Relaxed structures from a DFT study of CpH adsorbed on Co/Si-terminated CoSi(100)

They can include metastable forms and reference structures, such as a clean host or a free molecule. Learned potentials proposed many of the starting structures, and made any amorphous part.

A slab (C5Co48H6Si48), relaxed in rev-vdW-DF2 with the first 48 atoms held:
107
Lattice="12.4992 0 0 -3.1248 9.3744 0 0 0 25" pbc="T T F"
Co 0 2.219 6
Co 6.25 2.219 6
Co 3.125 5.344 6
Co 9.374 5.344 6
Co 0 8.469 6
Co 6.25 8.469 6
Si 0.983 0 6.055
Si 7.232 0 6.055
Si 4.107 3.125 6.055
Si 10.357 3.125 6.055
Si 0.983 6.25 6.055
Si 7.232 6.25 6.055
Si 4.687 0.58 6.874
Si 10.937 0.58 6.874
Co 2.468 1.562 6.929
Co 8.718 1.562 6.929
Si 1.562 3.704 6.874
Si 7.812 3.704 6.874
Co -0.657 4.687 6.929
Co 5.593 4.687 6.929
Si -1.562 6.829 6.874
Si 4.687 6.829 6.874
Co 2.468 7.812 6.929
Co 8.718 7.812 6.929
Co 4.687 2.468 8.21
Co 10.937 2.468 8.21
Co 1.562 5.593 8.21
Co 7.812 5.593 8.21
Co -1.562 8.718 8.21
Co 4.687 8.718 8.21
Si 0.58 1.562 8.264
Si 6.829 1.562 8.264
Si 3.704 4.687 8.264
Si 9.954 4.687 8.264
Si 0.58 7.812 8.264
Si 6.829 7.812 8.264
Co 5.344 0 9.139
Co 11.594 0 9.139
Si 3.125 0.983 9.084
Si 9.374 0.983 9.084
Co 2.219 3.125 9.139
Co 8.469 3.125 9.139
Si 0 4.107 9.084
Si 6.25 4.107 9.084
Co -0.906 6.25 9.139
Co 5.344 6.25 9.139
Si 3.125 7.232 9.084
Si 9.374 7.232 9.084
Co 0.019 2.238 10.429
Co 6.265 2.22 10.422
Co 3.137 5.335 10.418
Co 9.398 5.346 10.428
Co 0.01 8.458 10.427
Co 6.256 8.465 10.423
Si 0.984 0.002 10.476
Si 7.23 0 10.494
Si 4.111 3.126 10.495
Si 10.363 3.141 10.501
Si 0.979 6.237 10.505
Si 7.232 6.246 10.488
Si 4.702 0.567 11.294
Si 10.935 0.575 11.295
Co 2.489 1.523 11.301
Co 8.73 1.543 11.307
Si 1.578 3.692 11.301
Si 7.821 3.698 11.3
Co 5.617 4.662 11.315
Si -1.54 6.818 11.339
Si 4.688 6.816 11.3
Co 2.478 7.776 11.307
Co 8.72 7.802 11.281
Co -0.65 4.686 11.411
Co 4.75 2.481 12.602
Co 10.982 2.467 12.596
Co 1.584 5.574 12.619
Co 7.873 5.629 12.61
Co -1.537 8.748 12.592
Co 4.728 8.737 12.607
Si 0.607 1.546 12.836
Si 9.997 4.688 12.834
Si 0.585 7.799 12.817
Si 6.848 7.808 12.835
Si 6.872 1.546 12.865
Si 3.73 4.675 12.851
Co 2.27 3.039 13.362
Co 8.47 3.091 13.401
Co 5.339 6.197 13.403
Si 9.411 7.239 13.405
Co 2.211 9.312 13.394
Co 8.447 9.335 13.418
Si 3.237 0.921 13.454
Si 9.457 0.957 13.469
Si 6.361 4.077 13.475
Si 3.217 7.19 13.458
Si 0.116 3.936 13.608
Co -0.928 6.247 13.661
C 0.351 5.72 15.416
H 1.409 5.975 15.443
H 10.202 3.724 15.468
C -0.146 4.294 15.5
C -1.907 5.897 15.566
C -0.694 6.648 15.629
H 9.619 6.333 15.81
H -0.583 7.713 15.833
C 10.886 4.455 15.932
H 0.452 3.627 16.142
H 10.789 4.34 17.029

A slab (C5Co48H6Si48), relaxed in rev-vdW-DF2 with the first 48 atoms held:
107
Lattice="12.4992 0 0 -3.1248 9.3744 0 0 0 25" pbc="T T F"
Co 0 2.219 6
Co 6.25 2.219 6
Co 3.125 5.344 6
Co 9.374 5.344 6
Co 0 8.469 6
Co 6.25 8.469 6
Si 0.983 0 6.055
Si 7.232 0 6.055
Si 4.107 3.125 6.055
Si 10.357 3.125 6.055
Si 0.983 6.25 6.055
Si 7.232 6.25 6.055
Si 4.687 0.58 6.874
Si 10.937 0.58 6.874
Co 2.468 1.562 6.929
Co 8.718 1.562 6.929
Si 1.562 3.704 6.874
Si 7.812 3.704 6.874
Co -0.657 4.687 6.929
Co 5.593 4.687 6.929
Si -1.562 6.829 6.874
Si 4.687 6.829 6.874
Co 2.468 7.812 6.929
Co 8.718 7.812 6.929
Co 4.687 2.468 8.21
Co 10.937 2.468 8.21
Co 1.562 5.593 8.21
Co 7.812 5.593 8.21
Co -1.562 8.718 8.21
Co 4.687 8.718 8.21
Si 0.58 1.562 8.264
Si 6.829 1.562 8.264
Si 3.704 4.687 8.264
Si 9.954 4.687 8.264
Si 0.58 7.812 8.264
Si 6.829 7.812 8.264
Co 5.344 0 9.139
Co 11.594 0 9.139
Si 3.125 0.983 9.084
Si 9.374 0.983 9.084
Co 2.219 3.125 9.139
Co 8.469 3.125 9.139
Si 0 4.107 9.084
Si 6.25 4.107 9.084
Co -0.906 6.25 9.139
Co 5.344 6.25 9.139
Si 3.125 7.232 9.084
Si 9.374 7.232 9.084
Co 0.009 2.217 10.426
Co 6.259 2.207 10.423
Co 9.385 5.341 10.421
Co 3.14 5.357 10.43
Co 0.015 8.475 10.42
Co 6.27 8.464 10.42
Si 0.983 0.005 10.495
Si 7.235 0.005 10.491
Si 4.106 3.114 10.493
Si 10.355 3.123 10.495
Si 7.239 6.247 10.494
Si 0.985 6.263 10.497
Si 4.688 0.557 11.342
Si 10.941 0.571 11.307
Co 2.468 1.546 11.322
Co 8.733 1.531 11.309
Si 1.556 3.718 11.284
Si 7.817 3.687 11.296
Co 5.612 4.645 11.303
Co -0.647 4.67 11.3
Si -1.56 6.824 11.294
Si 4.724 6.816 11.287
Co 8.745 7.79 11.311
Co 2.473 7.829 11.36
Co 4.691 2.416 12.595
Co 10.977 2.493 12.612
Co 1.616 5.643 12.614
Co 7.86 5.602 12.608
Co -1.497 8.746 12.61
Co 4.76 8.72 12.591
Si 3.756 4.647 12.84
Si 0.609 7.825 12.819
Si 6.834 1.504 12.863
Si 0.603 1.561 12.852
Si 9.984 4.671 12.863
Si 6.878 7.791 12.852
Co 2.179 3.142 13.365
Co 8.451 3.061 13.392
Co -0.916 6.215 13.391
Co 5.375 6.171 13.384
Si 3.291 7.12 13.422
Co 8.468 9.325 13.412
Si 9.468 0.947 13.476
Si 6.341 4.026 13.451
Si 0.08 4.101 13.454
Si 9.479 7.202 13.467
Si 3.091 1.01 13.612
Co 2.322 9.208 13.689
C 1.078 8.691 15.401
C 3.481 0.638 15.492
C 5.863 0.859 15.535
H 4.528 2.613 15.475
H 0.554 7.736 15.479
H 6.855 1.29 15.691
C 2.471 8.842 15.663
C 4.606 1.611 15.923
H 3.163 8.064 15.988
H 2.588 0.639 16.135
H 4.594 1.732 17.024

A slab (C5Co48H6Si48), relaxed in rev-vdW-DF2 with the first 48 atoms held:
107
Lattice="12.4992 0 0 -3.1248 9.3744 0 0 0 25" pbc="T T F"
Co 0 2.219 6
Co 6.25 2.219 6
Co 3.125 5.344 6
Co 9.374 5.344 6
Co 0 8.469 6
Co 6.25 8.469 6
Si 0.983 0 6.055
Si 7.232 0 6.055
Si 4.107 3.125 6.055
Si 10.357 3.125 6.055
Si 0.983 6.25 6.055
Si 7.232 6.25 6.055
Si 4.687 0.58 6.874
Si 10.937 0.58 6.874
Co 2.468 1.562 6.929
Co 8.718 1.562 6.929
Si 1.562 3.704 6.874
Si 7.812 3.704 6.874
Co -0.657 4.687 6.929
Co 5.593 4.687 6.929
Si -1.562 6.829 6.874
Si 4.687 6.829 6.874
Co 2.468 7.812 6.929
Co 8.718 7.812 6.929
Co 4.687 2.468 8.21
Co 10.937 2.468 8.21
Co 1.562 5.593 8.21
Co 7.812 5.593 8.21
Co -1.562 8.718 8.21
Co 4.687 8.718 8.21
Si 0.58 1.562 8.264
Si 6.829 1.562 8.264
Si 3.704 4.687 8.264
Si 9.954 4.687 8.264
Si 0.58 7.812 8.264
Si 6.829 7.812 8.264
Co 5.344 0 9.139
Co 11.594 0 9.139
Si 3.125 0.983 9.084
Si 9.374 0.983 9.084
Co 2.219 3.125 9.139
Co 8.469 3.125 9.139
Si 0 4.107 9.084
Si 6.25 4.107 9.084
Co -0.906 6.25 9.139
Co 5.344 6.25 9.139
Si 3.125 7.232 9.084
Si 9.374 7.232 9.084
Co 0.013 2.23 10.431
Co 6.263 2.217 10.425
Co 3.142 5.339 10.423
Co 9.388 5.341 10.423
Co 0.013 8.463 10.424
Co 6.258 8.465 10.426
Si 4.113 3.122 10.494
Si 10.358 3.129 10.498
Si 7.233 6.245 10.49
Si 0.985 6.253 10.489
Si -2.141 9.371 10.486
Si 4.106 9.373 10.494
Si 4.694 0.563 11.304
Si 10.938 0.576 11.3
Co 2.485 1.526 11.311
Co 8.733 1.538 11.31
Si 1.587 3.69 11.294
Si 7.82 3.697 11.303
Co 5.618 4.664 11.315
Si -1.543 6.81 11.324
Si 4.69 6.818 11.308
Co 2.483 7.782 11.311
Co 8.724 7.79 11.296
Co -0.652 4.691 11.352
Co 4.735 2.485 12.608
Co 10.986 2.49 12.617
Co 1.619 5.601 12.596
Co 7.869 5.626 12.619
Co -1.532 8.702 12.591
Co 4.727 8.739 12.611
Si 0.62 1.522 12.849
Si 3.741 4.668 12.846
Si 9.981 4.668 12.838
Si 6.847 7.8 12.834
Si 6.857 1.545 12.851
Si 0.597 7.762 12.867
Co 2.232 3.056 13.397
Co 8.461 3.079 13.407
Si 0.135 4.025 13.437
Co 5.336 6.197 13.416
Co 2.203 9.315 13.407
Co 8.454 9.326 13.401
Si 3.226 0.927 13.466
Si 9.465 0.95 13.471
Si 6.351 4.073 13.476
Si 3.214 7.198 13.481
Si 9.429 7.209 13.455
Co -0.893 6.133 13.594
H -1.212 8.877 15.515
C -1.41 5.627 15.613
C -0.544 6.752 15.562
H 0.532 6.675 15.732
H -1.104 4.6 15.818
H 8.868 5.461 16.035
C 9.75 6.102 15.98
C -1.309 7.949 16.102
C 9.778 7.446 16.206
H 8.924 8.064 16.485
H -0.929 8.187 17.117

A slab (C5Co48H6Si48), relaxed in rev-vdW-DF2 with the first 48 atoms held:
107
Lattice="12.4992 0 0 -3.1248 9.3744 0 0 0 25" pbc="T T F"
Co 0 2.219 6
Co 6.25 2.219 6
Co 3.125 5.344 6
Co 9.374 5.344 6
Co 0 8.469 6
Co 6.25 8.469 6
Si 0.983 0 6.055
Si 7.232 0 6.055
Si 4.107 3.125 6.055
Si 10.357 3.125 6.055
Si 0.983 6.25 6.055
Si 7.232 6.25 6.055
Si 4.687 0.58 6.874
Si 10.937 0.58 6.874
Co 2.468 1.562 6.929
Co 8.718 1.562 6.929
Si 1.562 3.704 6.874
Si 7.812 3.704 6.874
Co -0.657 4.687 6.929
Co 5.593 4.687 6.929
Si -1.562 6.829 6.874
Si 4.687 6.829 6.874
Co 2.468 7.812 6.929
Co 8.718 7.812 6.929
Co 4.687 2.468 8.21
Co 10.937 2.468 8.21
Co 1.562 5.593 8.21
Co 7.812 5.593 8.21
Co -1.562 8.718 8.21
Co 4.687 8.718 8.21
Si 0.58 1.562 8.264
Si 6.829 1.562 8.264
Si 3.704 4.687 8.264
Si 9.954 4.687 8.264
Si 0.58 7.812 8.264
Si 6.829 7.812 8.264
Co 5.344 0 9.139
Co 11.594 0 9.139
Si 3.125 0.983 9.084
Si 9.374 0.983 9.084
Co 2.219 3.125 9.139
Co 8.469 3.125 9.139
Si 0 4.107 9.084
Si 6.25 4.107 9.084
Co -0.906 6.25 9.139
Co 5.344 6.25 9.139
Si 3.125 7.232 9.084
Si 9.374 7.232 9.084
Co 0.015 2.226 10.42
Co 6.27 2.215 10.42
Co 3.134 5.332 10.424
Co 9.383 5.342 10.425
Co 0.015 8.482 10.43
Co 6.26 8.466 10.421
Si 0.985 0.014 10.497
Si 4.11 3.13 10.492
Si 10.357 3.13 10.495
Si 0.98 6.239 10.493
Si 7.23 6.248 10.495
Si 4.114 9.372 10.494
Si 4.723 0.566 11.287
Si 10.938 0.575 11.294
Co 8.744 1.541 11.311
Si 1.562 3.682 11.342
Si 7.816 3.696 11.307
Co -0.657 4.671 11.321
Co 5.607 4.657 11.31
Si -1.569 6.844 11.283
Si 4.692 6.812 11.296
Co 2.486 7.77 11.304
Co 8.727 7.795 11.3
Co 2.472 1.58 11.361
Co 4.759 2.471 12.592
Co 11.001 2.497 12.609
Co 1.565 5.542 12.596
Co 7.851 5.618 12.612
Co 4.735 8.727 12.608
Co -1.509 8.769 12.615
Si 0.608 1.576 12.819
Si 0.631 7.773 12.841
Si 6.877 1.542 12.852
Si 3.708 4.63 12.862
Si 9.976 4.686 12.851
Si 6.859 7.797 12.864
Si 3.29 0.872 13.425
Co 8.467 3.076 13.411
Co 5.325 6.187 13.392
Co -0.948 6.268 13.364
Co 2.25 9.297 13.384
Co 8.458 9.34 13.392
Si 9.478 0.953 13.467
Si 6.343 4.072 13.476
Si 3.215 7.152 13.451
Si 9.454 7.226 13.454
Si -0.038 4.136 13.609
Co 2.319 2.962 13.691
C 1.073 2.446 15.404
H 0.552 1.49 15.482
C 0.344 3.764 15.49
C 2.725 3.997 15.535
H 1.38 5.745 15.476
C 2.465 2.604 15.669
H 3.715 4.431 15.691
C 1.463 4.743 15.922
H 3.16 1.832 15.998
H -0.551 3.761 16.131
H 1.45 4.862 17.024

A slab (C5Co48H6Si48), relaxed in rev-vdW-DF2 with the first 48 atoms held:
107
Lattice="12.4992 0 0 -3.1248 9.3744 0 0 0 25" pbc="T T F"
Co 0 2.219 6
Co 6.25 2.219 6
Co 3.125 5.344 6
Co 9.374 5.344 6
Co 0 8.469 6
Co 6.25 8.469 6
Si 0.983 0 6.055
Si 7.232 0 6.055
Si 4.107 3.125 6.055
Si 10.357 3.125 6.055
Si 0.983 6.25 6.055
Si 7.232 6.25 6.055
Si 4.687 0.58 6.874
Si 10.937 0.58 6.874
Co 2.468 1.562 6.929
Co 8.718 1.562 6.929
Si 1.562 3.704 6.874
Si 7.812 3.704 6.874
Co -0.657 4.687 6.929
Co 5.593 4.687 6.929
Si -1.562 6.829 6.874
Si 4.687 6.829 6.874
Co 2.468 7.812 6.929
Co 8.718 7.812 6.929
Co 4.687 2.468 8.21
Co 10.937 2.468 8.21
Co 1.562 5.593 8.21
Co 7.812 5.593 8.21
Co -1.562 8.718 8.21
Co 4.687 8.718 8.21
Si 0.58 1.562 8.264
Si 6.829 1.562 8.264
Si 3.704 4.687 8.264
Si 9.954 4.687 8.264
Si 0.58 7.812 8.264
Si 6.829 7.812 8.264
Co 5.344 0 9.139
Co 11.594 0 9.139
Si 3.125 0.983 9.084
Si 9.374 0.983 9.084
Co 2.219 3.125 9.139
Co 8.469 3.125 9.139
Si 0 4.107 9.084
Si 6.25 4.107 9.084
Co -0.906 6.25 9.139
Co 5.344 6.25 9.139
Si 3.125 7.232 9.084
Si 9.374 7.232 9.084
Co 0.012 2.21 10.426
Co 6.261 2.219 10.428
Co 3.136 5.342 10.428
Co 9.388 5.348 10.431
Co 0.016 8.466 10.422
Co 6.259 8.464 10.426
Si 0.984 0.005 10.484
Si 4.107 3.126 10.494
Si 10.36 3.121 10.489
Si 0.985 6.249 10.495
Si 7.237 6.25 10.495
Si 4.106 9.372 10.492
Si 4.692 0.571 11.304
Si 10.956 0.561 11.32
Co 2.485 1.536 11.31
Co 8.727 1.543 11.294
Si 1.565 3.691 11.303
Si 7.819 3.702 11.307
Co -0.64 4.654 11.309
Co 5.612 4.665 11.315
Si -1.544 6.819 11.29
Si 4.692 6.821 11.304
Co 2.49 7.788 11.315
Co 8.726 7.812 11.338
Co 4.727 2.493 12.612
Co 10.976 2.455 12.607
Co 1.605 5.611 12.611
Co 7.862 5.621 12.622
Co -1.521 8.741 12.589
Co 4.741 8.752 12.622
Si 0.593 1.511 12.843
Si 6.849 1.559 12.839
Si 3.729 4.67 12.846
Si 0.607 7.802 12.844
Si 6.848 7.787 12.804
Si 9.996 4.655 12.855
Si 9.433 0.962 13.43
Co 2.198 3.067 13.406
Co 8.462 3.076 13.419
Co -0.907 6.2 13.392
Co 5.334 6.204 13.412
Co 2.212 9.326 13.41
Si 3.218 0.946 13.472
Si 0.088 4.062 13.467
Si 6.345 4.078 13.479
Si 3.222 7.199 13.478
Si 9.494 7.171 13.458
Co 8.446 9.246 13.621
C 8.833 8.286 15.507
C 11.156 0.116 15.6
H -1.434 8.268 15.617
H 8.345 7.329 15.728
H 10.092 0.079 15.853
C 12.02 1.185 16.109
H 11.699 2.223 16.201
C -2.324 8.592 16.183
C 0.746 0.699 16.411
H 1.595 1.285 16.763
H -2.289 8.05 17.149
